Relaxed structures: Pnnm Pd2B(110) on P61 In2Se3(10-10)

6 cells of Pd2B(110) on 1 of In2Se3(10-10), with [1-10] along [1-210]; the film is strained by +3.5% and +2.6% in the plane and −1.9% along its normal. The learned potential PET-MAD placed the film on the substrate, for up to three pairs of terminations. DFT then relaxed up to 6 Å on each side of the interface, with the rest of the substrate held and the rest of the film rigid, and the same atoms of each slab alone.

The interface (48 B, 48 In, 96 Pd and 72 Se atoms), relaxed in r2SCAN+rVV10:
264
Lattice="7.2031 0 0 0 19.3163 0 0 0 51.2" pbc="T T F"
Se 5.067 2.857 6.846
Se 2.423 6.289 7.121
Se 4.628 10.372 7.108
Se 2.018 13.69 7.248
Se 2.478 18.684 7.254
Se 5.296 15.627 7.406
In 4.662 0.604 7.847
In 2.98 3.968 7.775
In 4.364 12.811 7.827
In 2.749 16.016 7.943
Se 5.8 6.843 9.021
Se 1.232 9.594 9.205
Se 1.254 2.766 9.258
In 1.194 6.951 9.283
In 5.759 9.678 9.285
In 6.253 16.294 9.662
In 1.425 19.25 9.655
Se 6.122 12.696 9.779
Se 5.993 19.046 9.812
Se 1.54 16.506 10.226
Se 5.126 3.634 11.216
In 4.76 6.54 11.388
Se 2.163 12.815 11.392
In 2.555 3.28 11.501
Se 2.17 6.09 11.545
In 2.267 10.158 11.507
Se 2.922 0.422 11.73
Se 4.711 9.368 11.709
In 4.662 13.394 11.712
Se 4.597 16.055 11.655
Se 6.079 18.993 13.481
In 6.081 3.753 13.624
Se 6.271 6.388 13.603
Se 0.728 10.049 13.59
Se 1.41 15.774 13.646
In 1.287 0.534 13.72
In 1.052 12.889 13.796
Se 1.401 3.168 13.873
In 6.03 16.108 13.866
Se 5.689 13.268 14.044
Se 2.241 6.829 15.304
Se 4.87 9.607 15.488
Se 4.669 2.896 15.593
In 4.794 6.973 15.663
In 2.225 9.669 15.688
In 4.978 0.011 15.828
Se 2.534 12.555 15.923
In 2.409 16.631 15.854
Se 2.333 19.265 16.029
Se 4.962 16.488 16.212
Se 1.514 3.61 17.472
Se 5.802 12.826 17.643
In 6.151 3.23 17.72
In 1.173 6.45 17.65
In 5.916 10.192 17.796
Se 6.476 0.391 17.926
Se 5.793 6.116 17.87
In 1.122 13.412 17.892
Se 0.932 16.046 17.913
Se 1.124 9.335 18.036
Se 2.478 18.993 19.719
Se 2.67 6.388 19.841
Se 4.329 10.049 19.828
In 2.48 3.753 19.862
Se 5.012 15.774 19.884
In 4.889 0.534 19.958
In 4.654 12.889 20.034
Se 5.002 3.168 20.111
In 2.428 16.108 20.104
Se 2.088 13.268 20.282
Se 5.843 6.829 21.542
Se 1.269 9.607 21.726
Se 1.067 2.896 21.831
In 1.193 6.973 21.901
In 5.827 9.669 21.926
In 1.377 0.011 22.066
In 6.01 16.631 22.092
Se 6.136 12.555 22.162
Se 5.934 19.265 22.267
Se 1.36 16.488 22.45
Se 5.115 3.61 23.71
In 4.775 6.45 23.888
Se 2.201 12.826 23.881
In 2.55 3.23 23.958
In 2.314 10.192 24.035
Se 2.191 6.116 24.108
In 4.723 13.412 24.13
Se 2.874 0.391 24.164
Se 4.534 16.046 24.152
Se 4.726 9.335 24.274
Se 5.972 18.893 25.919
In 6.155 3.837 26.046
Se 6.374 6.448 25.975
In 1.195 0.451 26.142
Se 1.315 15.842 26.113
Se 0.925 10.056 26.192
In 1.042 12.979 26.24
Se 1.403 3.083 26.357
Se 5.664 13.226 26.517
In 5.93 16.071 26.511
Se 2.261 6.49 27.751
Se 5.123 9.629 27.752
In 4.71 7.029 27.891
In 4.785 0.452 28.048
Se 4.718 3.117 28.055
In 2.653 10.278 28.12
Se 2.543 12.905 28.4
In 2.407 16.523 28.367
Se 2.272 19.183 28.445
Se 4.87 16.212 28.968
Se 5.712 12.628 29.828
Se 1.633 3.134 29.953
Se 5.988 6.305 30.05
Se 6.163 0.205 30.216
In 2.035 5.775 30.224
Se 1.535 9.193 30.16
In 6.214 9.821 30.191
In 6.288 3.179 30.279
Se 0.828 15.993 30.345
In 0.94 13.34 30.483
Pd 4.739 14.376 31.63
Pd 4.748 17.792 31.6
Pd 4.539 1.569 31.672
Pd 4.556 4.912 31.673
Pd 4.614 11.318 31.743
Pd 4.864 7.981 31.757
Pd 2.13 3.179 32.548
Pd 2.186 9.652 32.63
Pd 2.23 16.133 32.574
Pd 2.227 0.001 32.837
Pd 2.217 6.432 32.785
Pd 2.273 12.884 32.773
B 4.464 16.094 32.793
B 4.334 3.206 32.947
B 0.817 1.594 32.964
B 0.821 4.821 32.961
B 0.794 8.044 32.999
B 4.397 9.645 32.968
B 0.884 11.268 32.951
B 0.909 14.52 33.029
B 0.863 17.72 32.986
B 4.414 19.273 33.03
Pd 6.589 3.226 33.118
B 4.437 6.431 33.147
B 4.48 12.91 33.089
Pd 6.721 12.909 33.129
Pd 6.644 9.692 33.169
Pd 6.671 16.102 33.199
Pd 6.668 19.298 33.178
Pd 6.672 6.402 33.302
Pd 4.158 1.617 34.335
Pd 4.12 4.756 34.345
Pd 4.087 8.087 34.347
Pd 4.177 14.572 34.284
Pd 4.196 17.626 34.273
Pd 4.107 11.239 34.356
Pd 1.23 1.628 34.997
Pd 1.26 4.779 34.999
Pd 1.255 8.078 35.011
Pd 1.222 11.245 35.003
Pd 1.34 14.522 35.03
Pd 1.296 17.678 35.014
Pd 6.009 12.886 35.998
Pd 6.016 19.305 36.033
Pd 6.014 3.217 36.059
Pd 5.983 6.437 36.075
Pd 5.998 9.652 36.06
Pd 6.032 16.092 36.061
B 4.616 1.599 36.349
B 0.965 6.428 36.323
B 0.984 12.873 36.34
B 4.604 14.495 36.333
B 4.617 17.703 36.324
B 0.999 19.31 36.348
B 0.998 3.208 36.373
B 4.585 4.812 36.362
B 4.569 8.053 36.364
B 0.988 9.656 36.379
B 4.601 11.273 36.355
B 1.022 16.097 36.387
Pd 3.155 6.426 36.589
Pd 3.184 12.89 36.59
Pd 3.188 19.302 36.586
Pd 3.187 3.196 36.664
Pd 3.175 9.67 36.661
Pd 3.214 16.107 36.65
Pd 0.712 1.601 37.683
Pd 0.712 4.82 37.683
Pd 0.712 8.04 37.683
Pd 0.712 11.259 37.683
Pd 0.712 14.478 37.683
Pd 0.712 17.698 37.683
Pd 5.057 1.617 38.366
Pd 5.057 4.837 38.366
Pd 5.057 8.056 38.366
Pd 5.057 11.276 38.366
Pd 5.057 14.495 38.366
Pd 5.057 17.715 38.366
Pd 2.641 3.206 39.451
Pd 2.641 6.426 39.451
Pd 2.641 9.645 39.451
Pd 2.641 12.864 39.451
Pd 2.641 16.084 39.451
Pd 2.641 19.303 39.451
B 4.838 0.004 39.717
B 1.238 1.6 39.707
B 4.838 3.223 39.717
B 1.238 4.819 39.707
B 4.838 6.442 39.717
B 1.238 8.039 39.707
B 4.838 9.662 39.717
B 1.238 11.258 39.707
B 4.838 12.881 39.717
B 1.238 14.478 39.707
B 4.838 16.101 39.717
B 1.238 17.697 39.707
Pd 7.034 3.213 40.008
Pd 7.034 6.433 40.008
Pd 7.034 9.652 40.008
Pd 7.034 12.871 40.008
Pd 7.034 16.091 40.008
Pd 7.034 19.31 40.008
Pd 4.626 1.609 41.075
Pd 4.626 4.829 41.075
Pd 4.626 8.048 41.075
Pd 4.626 11.267 41.075
Pd 4.626 14.487 41.075
Pd 4.626 17.706 41.075
Pd 1.747 1.6 41.706
Pd 1.747 4.819 41.706
Pd 1.747 8.039 41.706
Pd 1.747 11.258 41.706
Pd 1.747 14.478 41.706
Pd 1.747 17.697 41.706
Pd 6.505 3.21 42.909
Pd 6.505 6.429 42.909
Pd 6.505 9.649 42.909
Pd 6.505 12.868 42.909
Pd 6.505 16.088 42.909
Pd 6.505 19.307 42.909
B 5.147 1.599 43.15
B 1.524 3.209 43.104
B 5.147 4.819 43.15
B 1.524 6.428 43.104
B 5.147 8.038 43.15
B 1.524 9.647 43.104
B 5.147 11.258 43.15
B 1.524 12.867 43.104
B 5.147 14.477 43.15
B 1.524 16.086 43.104
B 5.147 17.696 43.15
B 1.524 19.305 43.104
Pd 3.749 3.208 43.303
Pd 3.749 6.428 43.303
Pd 3.749 9.647 43.303
Pd 3.749 12.866 43.303
Pd 3.749 16.086 43.303
Pd 3.749 19.305 43.303
Pd 1.358 1.599 44.353
Pd 1.358 4.818 44.353
Pd 1.358 8.038 44.353
Pd 1.358 11.257 44.353
Pd 1.358 14.477 44.353
Pd 1.358 17.696 44.353

The strained slab of Pnnm Pd2B(110) alone (48 B and 96 Pd atoms), relaxed in r2SCAN+rVV10:
144
Lattice="7.2031 0 0 0 19.3163 0 0 0 25.92" pbc="T T F"
Pd 4.756 1.597 6.667
Pd 4.765 4.816 6.668
Pd 4.748 8.035 6.665
Pd 4.767 11.255 6.669
Pd 4.762 14.474 6.668
Pd 4.766 17.694 6.669
Pd 2.319 3.207 7.712
Pd 2.319 6.425 7.712
Pd 2.319 9.644 7.712
Pd 2.32 12.863 7.712
Pd 2.32 16.084 7.712
Pd 2.32 19.303 7.712
B 0.911 1.596 7.838
B 0.908 4.816 7.838
B 0.911 8.035 7.838
B 0.909 11.254 7.838
B 0.911 14.473 7.837
B 0.91 17.693 7.837
B 4.527 3.207 7.927
B 4.527 6.426 7.926
B 4.527 9.646 7.926
B 4.528 12.865 7.927
B 4.528 16.084 7.927
B 4.528 19.303 7.927
Pd 6.756 3.205 8.078
Pd 6.755 6.427 8.077
Pd 6.755 9.643 8.078
Pd 6.757 12.864 8.078
Pd 6.757 16.083 8.078
Pd 6.756 19.304 8.078
Pd 4.245 1.598 9.289
Pd 4.242 4.817 9.289
Pd 4.247 8.036 9.289
Pd 4.242 11.255 9.289
Pd 4.243 14.475 9.289
Pd 4.242 17.695 9.289
Pd 1.303 1.596 9.911
Pd 1.302 4.815 9.911
Pd 1.303 8.034 9.911
Pd 1.302 11.253 9.911
Pd 1.302 14.473 9.911
Pd 1.302 17.693 9.911
Pd 6.095 3.209 10.973
Pd 6.095 6.428 10.974
Pd 6.095 9.648 10.974
Pd 6.094 12.867 10.973
Pd 6.094 16.087 10.973
Pd 6.095 19.306 10.973
B 4.678 1.6 11.298
B 1.073 3.204 11.263
B 4.678 4.819 11.297
B 1.073 6.423 11.263
B 4.678 8.039 11.298
B 1.073 9.643 11.263
B 4.677 11.258 11.297
B 1.073 12.862 11.262
B 4.677 14.477 11.298
B 1.072 16.082 11.262
B 4.677 17.697 11.297
B 1.073 19.301 11.263
Pd 3.261 3.209 11.554
Pd 3.261 6.428 11.554
Pd 3.261 9.647 11.554
Pd 3.26 12.867 11.554
Pd 3.26 16.087 11.554
Pd 3.26 19.306 11.554
Pd 0.856 1.593 12.611
Pd 0.856 4.812 12.611
Pd 0.856 8.031 12.611
Pd 0.856 11.251 12.611
Pd 0.856 14.47 12.611
Pd 0.856 17.689 12.611
Pd 5.202 1.609 13.294
Pd 5.202 4.829 13.294
Pd 5.202 8.048 13.294
Pd 5.202 11.267 13.294
Pd 5.202 14.487 13.294
Pd 5.202 17.706 13.294
Pd 2.786 3.198 14.379
Pd 2.786 6.417 14.379
Pd 2.786 9.636 14.379
Pd 2.786 12.856 14.379
Pd 2.786 16.075 14.379
Pd 2.786 19.295 14.379
B 1.382 1.592 14.634
B 4.982 3.215 14.645
B 1.382 4.811 14.634
B 4.982 6.434 14.645
B 1.382 8.03 14.634
B 4.982 9.653 14.645
B 1.382 11.25 14.634
B 4.982 12.873 14.645
B 1.382 14.469 14.634
B 4.982 16.092 14.645
B 1.382 17.689 14.634
B 4.982 19.312 14.645
Pd 7.179 3.205 14.936
Pd 7.179 6.424 14.936
Pd 7.179 9.644 14.936
Pd 7.179 12.863 14.936
Pd 7.179 16.082 14.936
Pd 7.179 19.302 14.936
Pd 4.77 1.601 16.003
Pd 4.77 4.82 16.003
Pd 4.77 8.04 16.003
Pd 4.77 11.259 16.003
Pd 4.77 14.478 16.003
Pd 4.77 17.698 16.003
Pd 1.891 1.592 16.634
Pd 1.891 4.811 16.634
Pd 1.891 8.03 16.634
Pd 1.891 11.25 16.634
Pd 1.891 14.469 16.634
Pd 1.891 17.689 16.634
Pd 6.649 3.202 17.837
Pd 6.649 6.421 17.837
Pd 6.649 9.64 17.837
Pd 6.649 12.86 17.837
Pd 6.649 16.079 17.837
Pd 6.649 19.299 17.837
B 1.668 3.2 18.032
B 1.668 6.42 18.032
B 1.668 9.639 18.032
B 1.668 12.858 18.032
B 1.668 16.078 18.032
B 1.668 19.297 18.032
B 5.292 1.591 18.078
B 5.292 4.81 18.078
B 5.292 8.03 18.078
B 5.292 11.249 18.078
B 5.292 14.469 18.078
B 5.292 17.688 18.078
Pd 3.894 3.2 18.231
Pd 3.894 6.419 18.231
Pd 3.894 9.639 18.231
Pd 3.894 12.858 18.231
Pd 3.894 16.077 18.231
Pd 3.894 19.297 18.231
Pd 1.502 1.591 19.281
Pd 1.502 4.81 19.281
Pd 1.502 8.029 19.281
Pd 1.502 11.249 19.281
Pd 1.502 14.468 19.281
Pd 1.502 17.688 19.281

The interface (48 B, 48 In, 96 Pd and 72 Se atoms), relaxed in r2SCAN+rVV10:
264
Lattice="7.2031 0 0 0 19.3163 0 0 0 53.76" pbc="T T F"
Se 1.992 7.139 7.42
Se 1.872 12.246 7.571
Se 4.863 9.611 7.743
In 4.394 7.189 8.293
In 2.194 9.88 8.292
Se 1.607 3.582 9.519
Se 5.685 5.518 9.579
Se 6.052 0.214 9.679
Se 5.806 12.927 9.742
In 1.224 13.556 9.736
Se 1.3 16.096 9.675
In 0.967 6.34 9.754
In 5.927 10.398 10.039
In 6.468 2.644 10.076
Se 0.909 9.1 10.401
Se 2.375 19.102 11.711
Se 2.63 6.308 11.827
In 2.626 3.654 11.935
Se 4.257 10.029 11.916
Se 4.916 15.878 11.919
In 4.848 0.385 11.956
In 2.253 16.042 12.035
In 4.637 13.115 12.099
Se 2.059 13.185 12.207
Se 5.124 3.087 12.284
Se 5.843 6.829 13.554
Se 1.269 9.607 13.737
Se 1.067 2.896 13.843
In 1.193 6.973 13.912
In 5.827 9.669 13.938
In 1.377 0.011 14.078
In 6.01 16.631 14.103
Se 6.136 12.555 14.173
Se 5.934 19.265 14.278
Se 1.36 16.488 14.462
Se 5.115 3.61 15.722
In 4.775 6.45 15.9
Se 2.201 12.826 15.893
In 2.55 3.23 15.97
In 2.314 10.192 16.046
Se 2.191 6.116 16.12
In 4.723 13.412 16.142
Se 2.874 0.391 16.176
Se 4.534 16.046 16.163
Se 4.726 9.335 16.285
Se 6.079 18.993 17.968
In 6.081 3.753 18.112
Se 6.271 6.388 18.09
Se 0.728 10.049 18.078
Se 1.41 15.774 18.134
In 1.287 0.534 18.208
In 1.052 12.889 18.284
Se 1.401 3.168 18.361
In 6.03 16.108 18.354
Se 5.689 13.268 18.532
Se 2.241 6.829 19.792
Se 4.87 9.607 19.975
Se 4.669 2.896 20.081
In 4.794 6.973 20.15
In 2.225 9.669 20.176
In 4.978 0.011 20.316
In 2.409 16.631 20.341
Se 2.534 12.555 20.411
Se 2.333 19.265 20.516
Se 4.962 16.488 20.7
Se 1.514 3.61 21.96
In 1.173 6.45 22.138
Se 5.802 12.826 22.131
In 6.151 3.23 22.208
In 5.916 10.192 22.284
Se 6.476 0.391 22.414
Se 5.793 6.116 22.358
In 1.122 13.412 22.38
Se 0.932 16.046 22.401
Se 1.124 9.335 22.523
Se 2.478 18.993 24.206
Se 2.67 6.388 24.328
Se 4.329 10.049 24.316
In 4.889 0.534 24.446
In 2.48 3.753 24.35
Se 5.012 15.774 24.372
In 4.654 12.889 24.522
Se 5.002 3.168 24.599
In 2.428 16.108 24.592
Se 2.088 13.268 24.77
Se 5.843 6.829 26.03
Se 1.269 9.607 26.213
Se 1.067 2.896 26.319
In 1.193 6.973 26.388
In 5.827 9.669 26.414
In 1.377 0.011 26.554
Se 6.136 12.555 26.649
In 6.01 16.631 26.579
Se 5.934 19.265 26.755
Se 1.36 16.488 26.938
Se 5.187 3.781 28.244
In 2.596 3.43 28.407
Se 2.215 12.617 28.402
Se 2.923 0.516 28.522
In 4.862 6.607 28.483
Se 2.22 6.207 28.63
Se 4.617 15.819 28.624
In 2.219 9.987 28.709
Se 4.767 9.336 28.77
In 4.757 13.158 28.787
Se 5.9 19.012 30.096
In 1.073 0.689 30.276
Se 1.427 15.3 30.417
In 6.311 16.427 30.529
In 6.171 4.132 30.62
In 1.03 12.571 30.822
Se 1.406 3.2 30.858
Se 6.131 6.654 30.917
Se 5.697 12.097 30.995
Se 1.814 10.113 31.378
Se 4.723 15.283 32.247
Se 2.29 18.799 32.173
Se 4.674 2.93 32.386
In 4.989 0.148 32.569
In 2.207 16.149 32.784
Pd 6.833 6.442 33.439
Pd 0.191 9.612 33.442
Pd 6.821 12.828 33.426
Pd 7.006 3.167 33.574
Pd 6.752 16.096 33.606
Pd 0.279 19.261 33.784
Pd 4.726 4.818 34.642
Pd 4.802 8.029 34.745
B 7.027 11.205 34.739
B 6.988 4.869 34.815
B 7.038 8.031 34.768
Pd 4.802 11.187 34.773
Pd 4.737 14.381 34.77
Pd 4.759 17.723 34.756
Pd 4.785 1.591 34.854
B 3.388 6.428 34.873
B 3.397 9.604 34.871
B 3.372 12.775 34.893
Pd 1.932 14.381 34.912
B 6.953 14.382 34.868
B 3.284 0.003 35.041
B 7.045 1.629 35.021
B 3.311 3.281 34.998
Pd 1.946 4.862 35.043
Pd 2.02 11.211 35.041
Pd 2.03 8.007 35.079
B 3.365 15.986 35.074
B 6.977 17.66 35.059
Pd 2.005 1.674 35.171
Pd 2.011 17.604 35.268
Pd 6.9 6.445 36.184
Pd 6.873 9.619 36.158
Pd 6.925 12.777 36.18
Pd 6.85 3.282 36.275
Pd 6.849 15.997 36.295
Pd 6.736 19.311 36.342
Pd 3.882 6.394 36.929
Pd 3.822 9.61 36.942
Pd 3.881 12.831 36.949
Pd 3.92 3.219 36.981
Pd 3.999 16.048 37.007
Pd 3.879 19.29 37.002
Pd 1.469 4.819 38.027
Pd 1.453 8.023 37.999
Pd 1.463 11.217 37.996
Pd 1.487 14.442 37.977
Pd 1.47 1.595 38.064
Pd 1.463 17.672 38.062
B 0.043 9.62 38.25
B 3.663 1.591 38.327
B 0.059 3.219 38.307
B 3.657 4.811 38.32
B 0.052 6.425 38.265
B 3.637 8.006 38.293
B 3.648 11.22 38.303
B 0.077 12.825 38.262
B 3.669 14.432 38.321
B 0.065 16.048 38.32
B 3.662 17.668 38.338
B 0.067 19.293 38.328
Pd 5.831 8.023 38.502
Pd 5.845 11.222 38.502
Pd 5.854 1.607 38.581
Pd 5.849 4.834 38.583
Pd 5.875 14.409 38.598
Pd 5.859 17.675 38.611
Pd 3.369 3.181 39.639
Pd 3.369 6.401 39.639
Pd 3.369 9.62 39.639
Pd 3.369 12.839 39.639
Pd 3.369 16.059 39.639
Pd 3.369 19.278 39.639
Pd 0.511 3.198 40.322
Pd 0.511 6.417 40.322
Pd 0.511 9.636 40.322
Pd 0.511 12.856 40.322
Pd 0.511 16.075 40.322
Pd 0.511 19.295 40.322
Pd 5.298 1.567 41.407
Pd 5.298 4.786 41.407
Pd 5.298 8.006 41.407
Pd 5.298 11.225 41.407
Pd 5.298 14.444 41.407
Pd 5.298 17.664 41.407
B 0.292 1.584 41.673
B 3.895 3.18 41.662
B 0.292 4.803 41.673
B 3.895 6.4 41.662
B 0.292 8.023 41.673
B 3.895 9.619 41.662
B 0.292 11.242 41.673
B 3.895 12.838 41.662
B 0.292 14.461 41.673
B 3.895 16.058 41.662
B 0.292 17.681 41.673
B 3.895 19.277 41.662
Pd 2.488 1.574 41.964
Pd 2.488 4.793 41.964
Pd 2.488 8.013 41.964
Pd 2.488 11.232 41.964
Pd 2.488 14.452 41.964
Pd 2.488 17.671 41.964
Pd 0.08 3.189 43.031
Pd 0.08 6.409 43.031
Pd 0.08 9.628 43.031
Pd 0.08 12.848 43.031
Pd 0.08 16.067 43.031
Pd 0.08 19.286 43.031
Pd 4.404 3.18 43.662
Pd 4.404 6.4 43.662
Pd 4.404 9.619 43.662
Pd 4.404 12.838 43.662
Pd 4.404 16.058 43.662
Pd 4.404 19.277 43.662
Pd 1.958 1.571 44.865
Pd 1.958 4.79 44.865
Pd 1.958 8.01 44.865
Pd 1.958 11.229 44.865
Pd 1.958 14.448 44.865
Pd 1.958 17.668 44.865
B 4.181 1.569 45.06
B 0.601 3.179 45.106
B 4.181 4.789 45.06
B 0.601 6.399 45.106
B 4.181 8.008 45.06
B 0.601 9.618 45.106
B 4.181 11.228 45.06
B 0.601 12.838 45.106
B 4.181 14.447 45.06
B 0.601 16.057 45.106
B 4.181 17.666 45.06
B 0.601 19.276 45.106
Pd 6.406 1.569 45.259
Pd 6.406 4.788 45.259
Pd 6.406 8.008 45.259
Pd 6.406 11.227 45.259
Pd 6.406 14.447 45.259
Pd 6.406 17.666 45.259
Pd 4.015 3.179 46.309
Pd 4.015 6.399 46.309
Pd 4.015 9.618 46.309
Pd 4.015 12.837 46.309
Pd 4.015 16.057 46.309
Pd 4.015 19.276 46.309
